Relaxed surfaces of Zr2RhAu3 (P4mm)

Miller indices refer to the conventional cell with roughly a = 3.5 Å, c = 8.8 Å. A slab's termination, or an adsorbate's site, needn't be the most stable one. Unless it was free, the lattice is the bulk crystal's, which may come from another functional.

A (110) slab with O added as an adsorbate (9 Au, 1 O, 3 Rh and 6 Zr atoms), relaxed in RPBE with the first 12 atoms held:
19
Lattice="5.0612 0 0 0 8.8348 0 0 0 20.0612" pbc="T T F"
Au 0 1.406 6.24
Au 2.531 5.782 6.159
Au 0 7.328 6.246
Zr 2.531 0.01 6.253
Zr 0 4.25 6.354
Rh 2.531 2.916 6.51
Au 2.531 1.339 8.781
Rh 0 3.015 8.781
Zr 2.531 4.269 8.781
Au 0 5.833 8.781
Au 2.531 7.33 8.781
Zr 0 8.832 8.781
Rh 2.523 3.022 11.028
Au 5.055 1.406 11.218
Zr 5.059 4.275 11.182
Au 5.057 7.345 11.282
Au 2.528 5.799 11.405
Zr 2.525 0.028 11.83
O 2.52 0.348 13.555

A (110) slab with O added as an adsorbate (9 Au, 1 O, 3 Rh and 6 Zr atoms), relaxed in RPBE with the first 12 atoms held:
19
Lattice="5.0612 0 0 0 8.8348 0 0 0 20.0612" pbc="T T F"
Au 0 1.406 6.24
Au 2.531 5.782 6.159
Au 0 7.328 6.246
Zr 2.531 0.01 6.253
Zr 0 4.25 6.354
Rh 2.531 2.916 6.51
Au 2.531 1.339 8.781
Rh 0 3.015 8.781
Zr 2.531 4.269 8.781
Au 0 5.833 8.781
Au 2.531 7.33 8.781
Zr 0 8.832 8.781
Rh 2.826 2.969 11.125
Au 0.099 1.356 11.203
Zr 2.666 8.806 11.281
Zr 0.099 4.31 11.354
Au 0.142 7.331 11.39
Au 2.675 5.95 11.458
O 1.34 3.38 12.492

A (110) slab (9 Au, 3 Rh and 6 Zr atoms), relaxed in RPBE with the first 12 atoms held:
18
Lattice="5.0612 0 0 0 8.8348 0 0 0 20.0612" pbc="T T F"
Au 0 1.406 6.24
Au 2.531 5.782 6.159
Au 0 7.328 6.246
Zr 2.531 0.01 6.253
Zr 0 4.25 6.354
Rh 2.531 2.916 6.51
Au 2.531 1.339 8.781
Rh 0 3.015 8.781
Zr 2.531 4.269 8.781
Au 0 5.833 8.781
Au 2.531 7.33 8.781
Zr 0 8.832 8.781
Rh 2.529 2.915 11.05
Zr 0 4.257 11.208
Zr 2.53 0.008 11.309
Au 5.06 1.409 11.318
Au 5.06 7.332 11.322
Au 2.53 5.781 11.406
